Relaxed surfaces of La4As3 (I-43d)

Miller indices refer to the conventional cell with roughly a = 9.2 Å. A slab's termination, or an adsorbate's site, needn't be the most stable one. Unless it was free, the lattice is the bulk crystal's, which may come from another functional.

A (211) slab (18 As and 24 La atoms), relaxed in r2SCAN+rVV10 with the first 18 atoms held:
42
Lattice="7.95 0 0 0 12.9822 0 0 0 26.5344" pbc="T T F"
La 3.615 0 11.219
La 7.59 6.491 11.219
La 4.94 8.856 11.568
La 0.965 10.617 11.568
La 2.404 3.246 12.076
La 6.378 3.246 12.076
As 0.662 0.811 12.545
As 4.637 5.68 12.545
La 2.29 7.372 13.441
La 6.265 12.102 13.441
As 7.287 8.925 13.481
As 3.312 10.548 13.481
As 4.637 1.623 13.95
As 0.662 4.868 13.95
La 2.29 0 14.967
La 6.265 6.491 14.967
La 7.59 2.365 15.315
La 3.615 4.126 15.315
La 2.329 2.037 8.066
La 6.304 4.454 8.066
La 7.745 9.573 8.522
La 3.77 9.9 8.522
As 5.76 7.367 8.78
As 1.785 12.107 8.78
As 4.62 2.566 9.718
As 0.645 3.925 9.718
La 7.416 0.847 9.792
La 3.441 5.644 9.792
As 1.979 8.2 10.177
As 5.954 11.273 10.177
La 1.072 9.661 16.097
La 5.047 9.813 16.097
As 3.24 7.227 16.29
As 7.215 12.247 16.29
La 4.838 1.036 17.165
As 2.047 2.432 17.235
As 6.022 4.06 17.235
La 0.863 5.455 17.165
As 7.103 7.962 17.634
As 3.128 11.511 17.634
La 0.931 0.12 18.479
La 4.906 6.371 18.479

A (211) slab (36 As and 48 La atoms), relaxed in r2SCAN+rVV10 with the first 32 atoms held:
84
Lattice="7.95 0 0 0 25.9645 0 0 0 26.8829" pbc="T T F"
La 4.94 8.856 11.568
La 0.965 10.617 11.568
La 4.94 21.838 11.568
La 0.965 23.6 11.568
La 2.404 3.246 12.076
La 6.378 3.246 12.076
La 2.404 16.228 12.076
La 6.378 16.228 12.076
As 0.662 0.811 12.545
As 4.637 5.68 12.545
As 0.662 13.794 12.545
As 4.637 18.662 12.545
La 2.29 7.372 13.441
La 6.265 12.102 13.441
La 2.29 20.354 13.441
La 6.265 25.084 13.441
As 7.287 8.925 13.481
As 3.312 10.548 13.481
As 7.287 21.908 13.481
As 3.312 23.53 13.481
As 4.637 1.623 13.95
As 0.662 4.868 13.95
As 4.637 14.605 13.95
As 0.662 17.851 13.95
La 2.29 0 14.967
La 6.265 6.491 14.967
La 2.29 12.982 14.967
La 6.265 19.473 14.967
La 7.59 2.365 15.315
La 3.615 4.126 15.315
La 7.59 15.347 15.315
La 3.615 17.108 15.315
La 2.345 2.034 8.043
La 6.325 4.458 8.052
La 7.784 9.545 8.466
La 3.785 9.808 8.461
La 7.742 22.649 8.467
La 3.787 22.918 8.48
As 5.777 7.368 8.786
As 1.724 11.925 8.788
As 5.682 20.535 8.789
As 1.789 25.098 8.796
La 7.636 13.964 9.611
La 3.641 18.493 9.598
As 4.639 2.577 9.693
As 0.672 3.912 9.695
La 7.429 0.87 9.798
La 3.468 5.623 9.797
As 4.638 15.529 9.864
As 0.671 16.94 9.86
As 5.978 11.33 10.121
As 1.996 21.123 10.128
As 1.991 8.191 10.174
As 5.969 24.264 10.188
La 3.599 13.013 10.935
La 7.563 19.443 10.921
La 3.664 0.033 11.172
La 7.641 6.453 11.182
La 4.954 9.615 15.842
La 0.981 9.854 15.84
La 1.077 22.651 16.097
La 5.053 22.804 16.099
As 3.265 20.215 16.278
As 7.228 25.234 16.295
As 3.163 7.202 16.366
As 7.139 12.27 16.357
La 0.884 18.448 17.133
La 4.845 1.038 17.16
As 2.053 2.412 17.228
As 5.994 4.076 17.215
La 0.838 5.364 17.235
La 4.816 14.114 17.216
As 2.014 15.389 17.198
As 6.028 17.076 17.216
As 7.112 20.948 17.623
As 3.136 24.491 17.638
As 7.276 8.053 17.668
As 3.302 11.425 17.663
La 0.942 0.109 18.491
La 4.915 19.372 18.488
La 4.955 6.464 18.572
La 0.982 13.007 18.569
La 2.163 8.885 18.798
La 6.138 10.597 18.795

A (110) slab (24 As and 32 La atoms), relaxed in r2SCAN+rVV10 with the first 18 atoms held:
56
Lattice="7.95 0 0 -2.65 14.9906 0 0 0 28.6222" pbc="T T F"
La -0.246 1.874 12.688
La 3.729 1.874 12.688
La -1.571 9.369 12.688
La 2.404 9.369 12.688
As 5.962 4.216 13.5
As 0.662 11.711 13.5
La 3.615 6.13 13.569
La -1.684 13.625 13.569
As 5.962 0 14.311
As 0.662 7.495 14.311
As 1.987 1.405 15.123
La 0.965 4.256 15.053
As 4.637 8.901 15.123
La 3.615 11.751 15.053
La 4.94 2.731 15.934
La 6.265 6.478 15.934
La -0.36 10.226 15.934
La 0.965 13.974 15.934
As 3.167 3.542 8.109
La 3.738 0.603 8.566
La 6.358 8.02 8.642
As 2.133 12.811 8.712
As -0.58 5.356 8.786
La 2.21 6.285 9.305
La 0.748 2.786 9.496
La 4.84 13.878 9.498
La 3.357 10.257 9.587
La 5.014 4.249 10.208
As 5.937 1.331 10.341
As 0.633 8.839 10.298
La -0.214 11.79 10.291
As 1.961 0.026 10.965
As 4.574 7.499 10.953
As 4.695 11.762 11.809
La 2.248 13.608 11.836
As 1.98 4.259 11.859
La -0.41 6.135 11.868
La 7.629 0.554 16.786
As 3.287 5.168 16.762
La 2.309 8.047 16.758
As -2.071 12.625 16.807
As 1.98 11.284 17.611
As -0.651 3.794 17.723
As 4.713 0.462 18.27
As -0.582 7.97 18.325
La 4.9 9.8 18.266
La 2.234 2.242 18.49
La -0.216 13.339 19.035
La 5.099 5.859 19.118
La 3.793 13.167 19.168
La 1.348 5.646 19.264
As 0.409 0.322 19.913
As 3.156 8.01 19.857
La 0.941 9.81 19.967
La 6.114 2.265 20.065
As 3.561 3.823 20.512

A (100) slab (18 As and 24 La atoms), relaxed in r2SCAN+rVV10 with the first 17 atoms held:
42
Lattice="9.1798 0 0 0 9.1798 0 0 0 28.8849" pbc="T T F"
La 1.672 6.262 11.885
La 7.508 7.508 11.885
As 4.59 6.885 12.41
La 3.967 0.623 12.935
La 5.213 3.967 12.935
As 6.885 1.147 13.557
As 2.295 3.442 13.557
La 0.623 0.623 14.18
La 8.557 3.967 14.18
As 0 6.885 14.705
La 2.918 6.262 15.23
La 6.262 7.508 15.23
As 3.442 0 15.852
As 5.737 4.59 15.852
La 6.262 1.672 16.475
La 2.918 2.918 16.475
As 0 2.295 17
As 0 2.295 8.118
La 8.758 5.134 8.394
La 0.421 8.636 8.394
As 2.314 6.148 8.898
As 6.866 7.622 8.898
La 5.091 5.175 9.7
La 4.089 8.595 9.7
As 4.59 2.295 10.271
La 7.433 1.681 10.545
La 1.747 2.909 10.545
As 1.111 0.02 11.233
As 8.068 4.57 11.233
La 8.595 5.247 17.527
La 0.584 8.522 17.527
As 2.362 5.756 18.162
As 6.818 8.014 18.162
La 5.292 5.135 18.814
La 3.888 8.635 18.814
As 4.59 2.295 19.13
La 7.442 1.734 19.737
La 1.738 2.856 19.737
As 0.89 0.099 20.507
As 8.29 4.491 20.507
La 1.478 6.403 20.847
La 7.702 7.367 20.847

A (310) slab (24 As and 32 La atoms), relaxed in r2SCAN+rVV10 with the first 25 atoms held:
56
Lattice="9.1798 0 0 -4.5899 14.5146 0 0 0 26.9198" pbc="T T F"
La 0.623 2.115 11.842
As -2.295 7.62 11.812
As 0 11.249 11.812
La 3.967 6.863 12.112
La 1.672 14.121 12.112
La 3.967 3.297 12.236
As 1.147 5.08 12.174
La -2.918 10.554 12.236
As 6.885 2.54 12.537
La 0.623 8.045 12.506
As 4.59 13.426 12.537
La -1.672 13.727 13.294
As 3.442 9.434 13.626
La 7.508 5.142 13.958
As 2.295 1.814 14.714
As 4.59 5.443 14.714
La 0.623 10.824 14.745
La 8.557 1.058 15.015
La 6.262 8.315 15.015
La 1.672 4.748 15.139
La 3.967 12.005 15.139
As 1.147 13.789 15.077
La 5.213 2.239 15.409
As 0 7.62 15.44
As -2.295 11.249 15.44
As -1.258 6.694 8.067
La 2.796 2.381 8.398
La 5.244 7.831 8.773
As -0.041 2.578 8.912
As 2.18 13.333 9.09
La 1.479 5.511 9.219
As -3.203 10.838 9.225
La -0.685 12.741 9.294
La 6.296 1.734 9.353
La -0.513 9.097 9.396
As 4.478 4.683 9.509
La -4.142 13.829 9.551
As 2.393 8.25 9.79
La 7.402 5.029 10.391
As 3.395 0.759 10.737
La 2.927 10.913 10.846
La 2.927 7.98 16.428
As 7.986 3.615 16.515
La -1.691 13.865 16.76
As 2.321 10.637 17.547
La 5.073 5.01 17.702
La -0.588 9.817 17.773
As 4.637 14.148 17.771
La 1.735 2.595 17.877
La 1.658 13.511 17.93
La -0.62 6.156 17.984
As 6.008 7.972 18.025
As 2.228 5.518 18.146
La 5.198 10.915 18.16
As 4.529 1.669 18.36
La 7.419 1.904 18.785
